Relaxed structures from a DFT study of an O vacancy holding one H in amorphous In-Ga-Zn oxide (In:Ga:Zn = 4:2:3)

They can include metastable forms and reference structures, such as a clean host or a free molecule. Learned potentials proposed many of the starting structures, and made any amorphous part.

A periodic cell (Ga16HIn32O95Zn24, charge +1), relaxed in HSE06:
168
Lattice="13.0345 0 0 0 13.0345 0 0 0 13.0345" pbc="T T T"
In 11.74 2.495 0.03
O 5.208 5.719 0.043
O 10.68 0.543 0.091
In 12.551 6.378 0.134
H 9.389 2.22 0.213
O 10.816 7.7 0.286
In 7.988 4.42 0.399
O 0.336 1.152 0.542
O 12.781 4.322 0.457
O 7.67 8.518 0.805
O 6.053 0.367 0.873
In 3.295 5.578 0.923
O 8.259 11.507 0.899
Zn 9.108 7.115 0.998
O 6.415 3.271 1.09
Zn 1.739 8.496 1.325
In 12.016 12.599 1.366
O 4.846 10.033 1.482
O 3.227 0.843 1.629
Zn 11.462 9.029 1.613
O 12.417 10.644 1.729
In 6.228 11.516 1.736
O 12.987 7.597 1.849
Ga 6.967 1.646 1.861
Ga 1.486 1.113 1.956
O 11.169 2.693 2.069
O 8.622 5.526 2.07
O 3.021 7.24 2.165
O 3.467 4.216 2.435
O 2.047 10.058 2.355
Zn 5.289 3.844 2.604
Zn 7.766 8.892 2.75
Zn 9.267 11.226 2.703
In 9.535 1.625 2.794
Zn 12.653 3.638 2.753
O 9.882 9.295 2.807
O 0.556 12.796 2.9
O 10.492 12.689 2.993
O 1.155 2.46 3.144
Zn 3.721 10.379 3.209
Ga 0.704 10.919 3.216
Zn 4.225 0.719 3.348
O 5.791 1.913 3.316
O 7.434 10.742 3.306
O 4.951 11.945 3.464
Ga 7.833 5.474 3.756
In 0.082 6.922 3.803
O 7.495 7.432 3.881
Ga 3.293 7.572 3.935
O 0.473 4.926 3.962
O 6.109 4.855 4.06
O 8.34 3.469 4.198
In 2.469 3.966 4.198
O 4.391 8.931 4.497
O 12.669 10.007 4.52
Zn 1.039 1.124 4.667
In 10.741 9.255 4.729
Zn 6.175 11.082 4.742
O 3.018 0.921 4.845
O 10.282 1.673 4.765
O 11.369 7.28 4.821
O 1.587 7.891 4.762
O 2.123 11.091 4.751
O 3.304 5.992 4.922
In 6.433 2.704 5.126
In 10.998 12.815 5.213
Ga 9.775 3.316 5.331
O 9.864 11.042 5.3
O 4.168 3.367 5.428
O 11.097 4.585 5.423
O 8.515 5.846 5.507
Ga 7.607 7.766 5.686
Zn 3.335 12.207 5.677
O 12.907 0.156 5.816
O 1.367 2.977 5.832
In 5.039 5.346 5.88
In 1.285 9.625 5.879
Ga 10.301 6.273 5.958
O 7.073 9.635 5.985
O 6.931 0.991 6.254
In 12.976 4.35 6.293
O 5.031 11.418 6.346
O 9.399 8.148 6.399
Zn 2.415 6.765 6.632
O 6.063 7.166 6.604
In 5.009 9.141 6.576
In 3.09 2.093 6.769
O 6.383 3.934 6.823
In 8.585 10.809 6.874
O 9.214 3.266 7.11
O 2.939 8.697 7.055
O 10.21 0.031 7.231
Zn 8.046 5.009 7.23
O 0.747 6.002 7.176
O 2.778 0.043 7.427
O 0.461 10.531 7.548
In 0.829 12.538 7.539
In 8.517 1.264 7.616
O 3.849 5.723 7.657
In 5.638 12.936 7.662
O 10 5.824 7.755
O 4.778 1.868 8.114
O 7.699 12.234 8.195
O 12.221 3.94 8.29
O 11.75 7.94 8.348
Ga 9.934 8.1 8.274
Ga 10.39 3.981 8.493
O 9.392 9.915 8.504
Ga 5.982 3.347 8.579
O 2.237 2.768 8.709
O 5.162 9.316 8.75
Ga 11.099 0.471 8.807
O 12.895 0.695 8.92
Zn 2.866 4.615 8.943
O 7.053 5.184 8.877
Zn 12.951 9.347 8.92
In 5.296 6.347 9.1
In 12.945 6.331 9.112
O 10.09 1.95 9.184
O 7.219 2.071 9.175
Zn 0.341 2.63 9.238
In 3.079 8.913 9.152
O 1.238 8.002 9.568
O 5.104 12.517 9.646
Zn 3.61 1.822 9.797
O 4.745 4.192 9.769
In 8.733 11.378 9.912
O 9.416 7.607 9.981
O 2.419 10.701 10.017
O 10.636 12.21 10.017
O 9.657 4.341 10.125
O 1.422 5.154 10.125
O 3.782 7.223 10.171
Ga 6.1 9.188 10.316
In 8.309 5.896 10.407
O 6.628 7.374 10.448
Ga 3.548 12.027 10.485
Zn 6.372 0.661 10.566
In 8.688 2.546 10.69
O 12.412 9.712 10.769
O 2.643 0.569 11.021
O 7.356 10.34 10.968
O 12.154 6.608 11.127
Zn 2.11 6.972 11.059
O 8.187 0.423 11.168
In 10.888 8.277 11.243
O 0.049 2.512 11.252
Ga 11.526 11.267 11.297
O 5.008 1.809 11.393
O 7.242 3.904 11.512
Zn 0.785 0.661 11.616
Zn 1.154 10.332 11.574
O 10.044 10.266 11.835
In 5.175 3.884 11.875
In 1.274 4.116 11.934
O 5.186 8.999 11.931
O 0.014 11.951 12.022
O 4.085 11.698 12.248
O 8.204 6.259 12.474
O 3.188 3.828 12.589
In 6.307 7.378 12.625
O 2.312 9.207 12.611
O 9.568 3.006 12.712
Zn 8.276 9.984 12.694
O 1.638 6.225 12.775
Zn 8.923 12.88 12.824
In 4.17 0.662 12.892
Ga 3.977 9.966 12.926

A periodic cell (Ga16HIn32O95Zn24, charge +1), relaxed in r2SCAN:
168
Lattice="13.0345 0 0 0 13.0345 0 0 0 13.0345" pbc="T T T"
In 11.625 2.501 0.008
O 5.151 5.728 0.077
In 12.496 6.387 0.164
O 10.775 7.735 0.337
O 7.795 11.727 0.35
In 8.198 4.233 0.385
O 12.712 4.315 0.515
O 0.231 1.189 0.6
O 7.707 8.523 0.812
O 5.885 0.446 0.921
In 3.249 5.56 0.954
Zn 9.105 7.05 1.032
O 6.445 3.304 1.08
Zn 1.701 8.514 1.337
O 4.77 9.988 1.527
In 12.011 12.579 1.466
O 3.151 0.809 1.662
Zn 11.42 9.033 1.669
In 6.053 11.563 1.718
Ga 6.917 1.652 1.862
O 12.967 7.619 1.865
O 12.401 10.616 1.852
Ga 1.42 1.124 1.992
O 11.147 2.623 2.083
O 8.723 5.435 2.086
O 2.945 7.227 2.201
O 2.017 10.068 2.373
O 3.493 4.19 2.454
Zn 5.334 3.904 2.587
Zn 12.64 3.634 2.71
Zn 7.824 8.931 2.733
In 9.455 1.691 2.862
O 9.882 9.325 2.92
O 10.467 12.745 3.002
O 0.535 12.805 2.992
O 7.446 10.834 3.149
O 1.136 2.472 3.185
Zn 9.334 11.242 3.19
Zn 4.196 0.758 3.345
O 5.758 1.947 3.324
Zn 3.671 10.373 3.269
Ga 0.7 10.918 3.296
O 4.912 11.953 3.516
Ga 7.882 5.46 3.744
In 0.128 6.902 3.798
O 7.552 7.436 3.827
O 0.476 4.901 3.966
Ga 3.286 7.589 3.955
O 6.149 4.869 4.065
O 8.376 3.426 4.195
In 2.485 3.965 4.218
O 4.42 8.93 4.499
Zn 1.058 1.16 4.725
O 12.641 10.123 4.67
Zn 6.195 11.07 4.707
O 10.302 1.668 4.823
O 1.585 7.938 4.776
In 10.775 9.225 4.847
O 2.151 11.068 4.786
O 3.033 0.938 4.876
O 3.304 6.004 4.944
O 11.428 7.259 4.854
In 6.41 2.704 5.149
O 9.823 11.099 5.235
In 11.087 12.839 5.275
Ga 9.793 3.317 5.376
O 11.112 4.585 5.436
O 4.198 3.386 5.452
O 8.545 5.848 5.5
Ga 7.647 7.786 5.637
Zn 3.366 12.215 5.677
O 12.981 0.191 5.917
O 1.4 2.994 5.872
In 5.067 5.377 5.895
O 7.124 9.681 5.893
Ga 10.333 6.269 5.975
In 1.279 9.633 5.971
O 6.937 0.979 6.252
In 13 4.376 6.309
O 9.435 8.166 6.386
O 5.053 11.397 6.35
O 6.112 7.199 6.563
In 5.037 9.149 6.581
Zn 2.432 6.773 6.659
In 3.124 2.123 6.816
O 6.414 3.96 6.836
In 8.583 10.887 6.897
O 9.213 3.293 7.143
O 2.951 8.697 7.074
Zn 8.06 5.051 7.246
O 0.751 6.053 7.197
O 10.226 13.005 7.259
O 2.882 0.046 7.464
In 8.531 1.261 7.637
O 0.484 10.553 7.65
In 0.921 12.55 7.648
O 3.87 5.746 7.684
In 5.611 12.946 7.678
O 10.016 5.857 7.779
O 4.81 1.914 8.157
O 7.69 12.27 8.233
O 12.241 3.958 8.302
Ga 9.931 8.114 8.306
O 11.757 8.018 8.377
Ga 10.412 3.987 8.517
O 9.364 9.923 8.503
Ga 6.018 3.399 8.615
Ga 11.143 0.444 8.832
O 2.254 2.8 8.754
O 5.184 9.221 8.758
O 7.072 5.209 8.894
O 12.939 0.731 8.973
Zn 2.871 4.666 9.001
In 12.943 6.387 9.148
Zn 12.89 9.452 9.062
O 10.129 1.94 9.169
O 7.249 2.105 9.188
In 5.291 6.368 9.168
In 3.067 8.919 9.176
Zn 0.353 2.665 9.265
O 1.202 8.073 9.659
O 5.111 12.518 9.674
Zn 3.641 1.897 9.847
O 4.76 4.226 9.819
O 9.407 7.625 10.017
O 2.439 10.727 10.03
In 8.78 11.403 9.978
O 10.714 12.176 10.023
O 9.722 4.348 10.168
O 1.404 5.18 10.152
O 3.739 7.22 10.222
Ga 6.105 9.169 10.343
Zn 6.374 0.706 10.532
In 8.332 5.882 10.459
O 6.639 7.352 10.521
Ga 3.56 12.047 10.532
In 8.744 2.526 10.704
O 12.36 9.833 10.894
O 7.341 10.337 10.954
O 8.167 0.351 11.118
O 2.658 0.616 11.063
O 12.119 6.65 11.158
Zn 2.081 7.071 11.162
O 0.015 2.517 11.277
In 10.88 8.366 11.279
O 5.032 1.84 11.396
O 7.294 3.904 11.507
Zn 0.774 0.689 11.649
Zn 1.146 10.332 11.585
Ga 11.475 11.489 11.572
In 5.224 3.896 11.946
O 9.997 10.286 11.862
In 1.251 4.122 11.962
O 5.196 8.996 11.972
O 0.18 11.96 12.061
O 4.088 11.706 12.303
O 8.213 6.18 12.547
O 3.175 3.767 12.621
O 2.298 9.138 12.593
H 7.269 11.963 12.599
O 9.506 2.562 12.736
In 6.314 7.347 12.681
Zn 8.297 9.909 12.657
O 1.592 6.198 12.81
O 10.842 12.986 12.836
Zn 9.002 0.35 12.862
In 4.052 0.749 12.88
Ga 3.947 9.946 12.934

A periodic cell (Ga16HIn32O95Zn24, charge +1), relaxed in HSE06:
168
Lattice="13.0345 0 0 0 13.0345 0 0 0 13.0345" pbc="T T T"
In 11.654 2.607 0.035
O 5.146 5.73 0.058
In 12.525 6.424 0.164
O 10.786 7.734 0.34
O 7.746 11.695 0.33
In 8.195 4.209 0.384
O 12.745 4.375 0.475
O 0.143 1.184 0.628
O 7.712 8.497 0.792
O 5.866 0.446 0.958
In 3.257 5.558 0.955
Zn 9.113 7.021 1.001
O 6.444 3.309 1.099
Zn 1.719 8.517 1.379
O 4.78 10.001 1.516
In 11.981 12.572 1.495
O 3.115 0.843 1.636
Zn 11.418 9.032 1.683
In 6.055 11.567 1.733
Ga 6.906 1.661 1.877
O 12.98 7.618 1.88
O 12.397 10.619 1.866
Ga 1.382 1.134 1.98
O 11.117 2.723 2.091
O 8.71 5.416 2.072
O 2.979 7.229 2.201
O 2.024 10.102 2.348
O 3.486 4.214 2.471
Zn 5.325 3.898 2.612
Zn 7.839 8.937 2.711
Zn 12.612 3.632 2.817
In 9.463 1.728 2.866
O 9.888 9.345 2.938
O 0.534 12.803 2.984
O 10.454 12.774 3.026
O 7.446 10.84 3.149
O 1.123 2.473 3.189
Zn 9.333 11.255 3.223
Zn 4.181 0.759 3.322
O 5.758 1.947 3.345
Zn 3.671 10.374 3.268
Ga 0.702 10.92 3.292
O 4.908 11.957 3.51
Ga 7.877 5.461 3.732
In 0.126 6.911 3.813
O 7.572 7.437 3.805
O 0.487 4.922 3.994
Ga 3.298 7.577 3.962
O 6.153 4.873 4.074
O 8.371 3.421 4.211
In 2.484 3.965 4.228
O 4.416 8.93 4.498
Zn 1.066 1.15 4.723
O 12.665 10.076 4.658
Zn 6.186 11.076 4.706
O 10.337 1.711 4.806
O 11.428 7.269 4.847
O 1.595 7.931 4.769
In 10.787 9.234 4.849
O 2.155 11.062 4.778
O 3.037 0.938 4.87
O 3.316 6.003 4.956
In 6.418 2.705 5.16
O 9.845 11.107 5.266
In 11.058 12.882 5.297
Ga 9.792 3.334 5.387
O 11.12 4.594 5.441
O 4.198 3.388 5.456
O 8.548 5.846 5.484
Ga 7.653 7.784 5.61
Zn 3.359 12.216 5.687
O 12.968 0.17 5.892
O 1.407 3.011 5.867
In 5.071 5.371 5.901
O 7.123 9.677 5.883
Ga 10.329 6.27 5.952
In 1.294 9.635 5.958
O 6.959 0.994 6.268
In 13.003 4.376 6.341
O 9.438 8.176 6.361
O 5.059 11.402 6.358
O 6.115 7.201 6.516
In 5.049 9.134 6.568
Zn 2.437 6.753 6.658
In 3.125 2.111 6.804
O 6.41 3.961 6.839
In 8.586 10.83 6.897
O 9.206 3.301 7.146
O 2.958 8.687 7.053
Zn 8.052 5.061 7.244
O 0.759 6.044 7.236
O 10.24 0.018 7.267
O 2.835 0.049 7.443
O 0.524 10.558 7.645
In 0.884 12.569 7.636
In 8.536 1.26 7.657
O 3.887 5.74 7.696
In 5.65 12.937 7.673
O 9.999 5.893 7.761
O 4.82 1.891 8.133
O 12.198 3.846 8.23
O 7.716 12.238 8.213
Ga 9.95 8.048 8.298
O 11.777 8.01 8.416
Ga 10.404 3.976 8.511
O 9.374 9.874 8.49
Ga 6.013 3.38 8.606
O 2.278 2.766 8.728
O 5.183 9.221 8.74
Ga 11.137 0.459 8.857
O 7.059 5.208 8.899
O 12.929 0.736 8.979
Zn 2.858 4.643 8.986
In 3.079 8.92 9.129
Zn 12.88 9.482 9.06
O 10.096 1.931 9.185
O 7.246 2.102 9.19
In 5.267 6.317 9.218
In 0 6.459 9.209
Zn 0.373 2.706 9.286
O 1.228 8.137 9.723
O 5.106 12.543 9.658
Zn 3.643 1.859 9.83
O 4.762 4.204 9.823
O 9.415 7.593 10.015
O 2.487 10.702 10.042
In 8.793 11.348 9.957
O 10.696 12.17 10.022
O 9.701 4.343 10.146
O 1.308 5.034 10.06
O 3.713 7.223 10.2
Ga 6.09 9.143 10.329
Zn 6.369 0.722 10.536
In 8.328 5.873 10.45
O 6.625 7.335 10.523
Ga 3.574 12.047 10.525
In 8.743 2.521 10.716
O 12.349 9.831 10.905
O 7.317 10.328 10.915
O 8.156 0.364 11.123
O 2.661 0.596 11.073
O 12.144 6.681 11.176
O 0.035 2.536 11.31
Zn 2.185 7.382 11.348
In 10.877 8.353 11.269
O 5.013 1.833 11.418
O 7.283 3.862 11.528
Zn 1.149 10.363 11.55
Zn 0.752 0.704 11.638
Ga 11.457 11.469 11.574
O 9.962 10.241 11.795
In 1.264 4.182 11.938
In 5.214 3.883 11.952
O 5.19 8.965 11.966
O 0.174 11.972 12.017
O 4.104 11.698 12.294
O 8.204 6.145 12.531
O 3.169 3.81 12.616
O 2.308 9.132 12.588
Zn 8.269 9.897 12.623
H 7.227 11.937 12.581
O 9.555 2.582 12.725
In 6.326 7.326 12.677
Zn 9.001 0.296 12.839
O 1.624 6.24 12.794
In 4.049 0.723 12.883
Ga 3.974 9.948 12.926
O 10.791 12.81 12.876

A periodic cell (Ga16HIn32O95Zn24, charge +1), relaxed in r2SCAN:
168
Lattice="13.0345 0 0 0 13.0345 0 0 0 13.0345" pbc="T T T"
O 5.167 5.706 0.095
In 12.486 6.38 0.137
O 10.767 7.745 0.313
In 8.209 4.304 0.38
O 0.316 1.202 0.54
O 12.73 4.315 0.511
O 7.649 8.531 0.833
O 6.038 0.393 0.87
In 3.244 5.53 0.941
O 8.237 11.546 0.934
Zn 9.092 7.122 1.049
O 6.54 3.297 1.149
In 12.181 12.5 1.282
Zn 1.682 8.501 1.38
O 4.878 9.993 1.513
O 3.232 0.859 1.639
Zn 11.452 9.025 1.635
O 12.532 10.544 1.743
In 6.209 11.543 1.754
Ga 1.486 1.134 1.943
Ga 6.976 1.63 1.867
O 12.968 7.586 1.851
O 11.222 2.549 2.029
O 8.627 5.531 2.146
O 2.954 7.204 2.183
O 2.115 10.072 2.337
O 3.502 4.151 2.437
In 9.619 1.396 2.606
Zn 12.682 3.633 2.617
Zn 5.353 3.899 2.59
Zn 7.742 8.988 2.738
Zn 9.286 11.209 2.697
O 9.866 9.283 2.811
O 10.617 12.587 2.893
O 0.619 12.774 2.896
O 1.157 2.46 3.149
Zn 3.767 10.345 3.249
Zn 4.212 0.727 3.338
O 5.801 1.924 3.332
O 7.442 10.818 3.349
Ga 0.764 10.9 3.258
H 8.23 3.149 3.49
O 4.941 11.954 3.499
Ga 7.716 5.746 3.741
In 0.07 6.885 3.796
O 0.452 4.887 3.938
Ga 3.259 7.553 3.949
O 7.44 7.604 3.938
O 6.059 5.009 4.009
In 2.468 3.955 4.192
O 8.199 3.475 4.399
O 4.387 8.888 4.508
O 12.64 10.067 4.57
Zn 1.052 1.147 4.671
O 10.196 1.581 4.657
O 11.349 7.257 4.804
O 1.552 7.905 4.753
In 10.723 9.243 4.75
O 2.121 11.044 4.777
Zn 6.211 11.15 4.801
O 3.034 0.929 4.86
O 3.264 5.966 4.937
O 9.832 11.06 5.243
In 11.051 12.773 5.195
In 6.209 2.556 5.268
Ga 9.827 3.199 5.346
O 11.053 4.546 5.329
O 4.18 3.359 5.449
O 8.466 5.901 5.486
Zn 3.32 12.203 5.663
O 12.941 0.181 5.834
O 1.39 2.995 5.836
Ga 7.618 7.853 5.768
In 5.049 5.372 5.885
Ga 10.279 6.239 5.926
In 1.229 9.605 5.94
O 7.086 9.696 6.055
O 6.892 0.869 6.275
In 12.953 4.36 6.264
O 9.429 8.158 6.416
O 4.989 11.384 6.361
Zn 2.382 6.726 6.644
O 6.064 7.192 6.644
In 4.988 9.149 6.584
In 3.075 2.103 6.827
O 6.391 3.93 6.826
In 8.629 10.921 6.908
O 9.179 3.215 7.074
O 2.899 8.667 7.061
Zn 8.056 5.007 7.211
O 0.679 6.047 7.188
O 10.204 13.029 7.205
O 2.834 0.022 7.446
O 0.449 10.547 7.618
In 0.861 12.554 7.588
In 8.484 1.228 7.68
O 3.837 5.718 7.655
O 10.012 5.772 7.716
In 5.573 12.891 7.72
O 4.814 1.882 8.128
O 12.166 3.738 8.13
Ga 9.936 8.138 8.295
O 7.675 12.25 8.272
O 11.757 8.028 8.398
Ga 10.381 3.924 8.468
O 9.37 9.931 8.524
Ga 6.013 3.387 8.626
O 2.28 2.77 8.738
Ga 11.13 0.46 8.789
O 5.136 9.207 8.78
O 12.926 0.728 8.946
O 7.053 5.198 8.86
Zn 2.853 4.679 9.019
In 5.289 6.396 9.093
In 3.032 8.893 9.15
Zn 12.866 9.488 9.065
O 10.068 1.909 9.17
O 7.231 2.096 9.232
Zn 0.368 2.716 9.245
In 12.977 6.445 9.19
O 5.095 12.492 9.713
Zn 3.656 1.881 9.84
O 4.739 4.215 9.793
O 1.177 8.121 9.754
O 1.225 4.971 10.014
O 9.39 7.605 9.983
O 2.409 10.698 10.044
In 8.757 11.366 9.998
O 10.705 12.167 9.959
O 9.689 4.327 10.105
O 3.646 7.114 10.141
In 8.314 5.859 10.437
Ga 6.074 9.164 10.362
O 6.611 7.342 10.503
Ga 3.526 12.022 10.537
Zn 6.392 0.655 10.575
In 8.75 2.513 10.767
O 12.326 9.849 10.902
O 7.285 10.342 11.012
O 8.192 0.327 11.136
O 2.676 0.606 11.056
O 0.002 2.509 11.249
O 12.082 6.671 11.154
In 10.826 8.378 11.271
O 5.055 1.836 11.402
Zn 2.18 7.364 11.356
O 7.274 3.946 11.506
Ga 11.46 11.51 11.505
Zn 0.804 0.704 11.612
Zn 1.121 10.33 11.593
O 9.938 10.346 11.819
In 5.206 3.917 11.897
In 1.236 4.141 11.921
O 5.098 8.917 11.944
O 0.153 11.969 12.09
O 4.029 11.677 12.315
O 8.241 6.23 12.534
O 3.167 3.797 12.575
O 2.294 9.106 12.598
O 9.56 2.789 12.724
In 6.315 7.335 12.675
Zn 8.225 10.01 12.726
O 10.839 0.036 12.796
O 1.595 6.199 12.766
Zn 8.931 12.894 12.817
In 4.144 0.697 12.878
In 11.628 2.476 12.977
Ga 3.965 9.938 12.973

A periodic cell (Ga16HIn32O95Zn24, charge +1), relaxed in HSE06:
168
Lattice="13.0345 0 0 0 13.0345 0 0 0 13.0345" pbc="T T T"
O 5.162 5.706 0.071
In 12.516 6.399 0.135
O 10.784 7.729 0.308
In 8.207 4.283 0.376
O 12.755 4.347 0.489
O 0.265 1.204 0.554
O 7.658 8.499 0.817
O 6.024 0.395 0.908
In 3.259 5.532 0.948
O 8.207 11.521 0.919
Zn 9.1 7.093 1.014
O 6.555 3.303 1.182
In 12.164 12.491 1.285
Zn 1.71 8.488 1.383
O 4.875 10.016 1.505
O 3.206 0.871 1.619
Zn 11.457 9.013 1.642
O 12.518 10.55 1.752
In 6.207 11.545 1.766
Ga 1.462 1.139 1.936
Ga 6.97 1.635 1.89
O 12.978 7.578 1.861
O 11.2 2.611 2.024
O 8.62 5.518 2.136
O 2.981 7.198 2.193
O 2.104 10.051 2.364
O 3.5 4.169 2.453
In 9.633 1.424 2.612
Zn 5.351 3.897 2.62
Zn 12.676 3.643 2.658
Zn 7.761 8.995 2.717
Zn 9.281 11.222 2.67
O 9.876 9.305 2.818
O 10.599 12.61 2.897
O 0.616 12.768 2.878
O 1.151 2.462 3.148
Zn 3.765 10.343 3.241
Zn 4.202 0.727 3.32
O 7.443 10.824 3.344
Ga 0.754 10.894 3.256
O 5.8 1.925 3.355
H 8.202 3.15 3.517
O 4.936 11.954 3.499
Ga 7.713 5.765 3.727
In 0.069 6.9 3.809
O 0.458 4.909 3.949
O 7.463 7.616 3.927
O 6.065 5.029 4.016
Ga 3.265 7.548 3.96
In 2.464 3.964 4.199
O 8.179 3.445 4.43
O 4.378 8.894 4.519
O 10.218 1.611 4.649
O 12.659 10.011 4.556
Zn 1.056 1.134 4.662
In 10.732 9.251 4.745
O 11.344 7.263 4.802
O 1.56 7.883 4.775
O 2.101 11.061 4.787
Zn 6.2 11.144 4.795
O 3.034 0.934 4.853
O 3.278 5.964 4.948
In 11.015 12.803 5.209
In 6.197 2.551 5.289
O 9.866 11.055 5.288
Ga 9.819 3.212 5.356
O 11.062 4.544 5.352
O 4.178 3.361 5.456
O 8.473 5.893 5.467
Zn 3.318 12.208 5.669
O 12.915 0.174 5.806
O 1.391 3.011 5.833
Ga 7.618 7.86 5.753
In 5.055 5.376 5.89
Ga 10.273 6.24 5.916
In 1.246 9.605 5.929
O 7.085 9.703 6.05
O 6.895 0.887 6.3
In 12.956 4.359 6.29
O 9.421 8.155 6.412
O 4.991 11.395 6.371
Zn 2.389 6.728 6.647
O 6.068 7.201 6.611
In 4.996 9.146 6.588
In 3.065 2.097 6.816
O 6.38 3.934 6.832
In 8.627 10.89 6.912
O 9.18 3.215 7.083
O 2.91 8.673 7.061
O 10.196 0.027 7.207
Zn 8.047 5.012 7.206
O 0.698 6.024 7.216
O 2.778 0.04 7.426
O 0.462 10.545 7.6
In 0.822 12.554 7.554
In 8.482 1.232 7.694
O 3.852 5.72 7.666
O 9.998 5.778 7.704
In 5.598 12.886 7.719
O 4.802 1.875 8.113
O 12.156 3.725 8.134
Ga 9.944 8.115 8.292
O 7.689 12.235 8.26
O 11.763 8.013 8.405
Ga 10.375 3.935 8.463
O 9.37 9.909 8.518
Ga 6.003 3.375 8.621
O 2.268 2.76 8.73
Ga 11.105 0.457 8.802
O 5.139 9.253 8.773
O 12.9 0.713 8.923
O 7.046 5.197 8.867
Zn 2.842 4.65 8.989
In 5.273 6.348 9.137
In 3.047 8.911 9.136
Zn 12.866 9.489 9.05
O 10.051 1.904 9.182
O 7.223 2.095 9.227
Zn 0.353 2.684 9.245
In 13.013 6.471 9.205
O 1.201 8.14 9.745
O 5.078 12.529 9.696
Zn 3.644 1.846 9.826
O 4.74 4.205 9.797
O 1.256 5.008 10.027
O 9.412 7.585 9.983
O 2.431 10.694 10.049
In 8.759 11.339 9.984
O 10.687 12.155 9.96
O 9.666 4.324 10.09
O 3.68 7.171 10.147
In 8.317 5.86 10.425
Ga 6.07 9.15 10.35
O 6.61 7.334 10.497
Ga 3.531 12.025 10.536
Zn 6.385 0.673 10.577
In 8.748 2.511 10.768
O 12.323 9.848 10.892
O 7.286 10.331 10.982
O 8.182 0.339 11.138
O 2.672 0.594 11.067
O 12.116 6.69 11.16
O 0.025 2.527 11.264
In 10.84 8.369 11.265
O 5.035 1.83 11.422
Zn 2.203 7.381 11.356
O 7.261 3.902 11.526
Ga 11.446 11.499 11.512
Zn 0.796 0.703 11.633
Zn 1.123 10.334 11.579
O 9.932 10.306 11.797
In 5.197 3.905 11.898
In 1.256 4.167 11.913
O 5.134 8.917 11.957
O 0.149 11.965 12.079
O 4.057 11.677 12.301
O 8.229 6.194 12.515
O 3.168 3.821 12.58
O 2.311 9.123 12.602
O 9.599 2.818 12.699
In 6.322 7.318 12.663
Zn 8.213 9.991 12.703
O 1.621 6.219 12.775
Zn 8.914 12.863 12.803
O 10.819 12.968 12.801
In 4.149 0.678 12.886
In 11.652 2.552 12.99
Ga 3.985 9.94 12.959
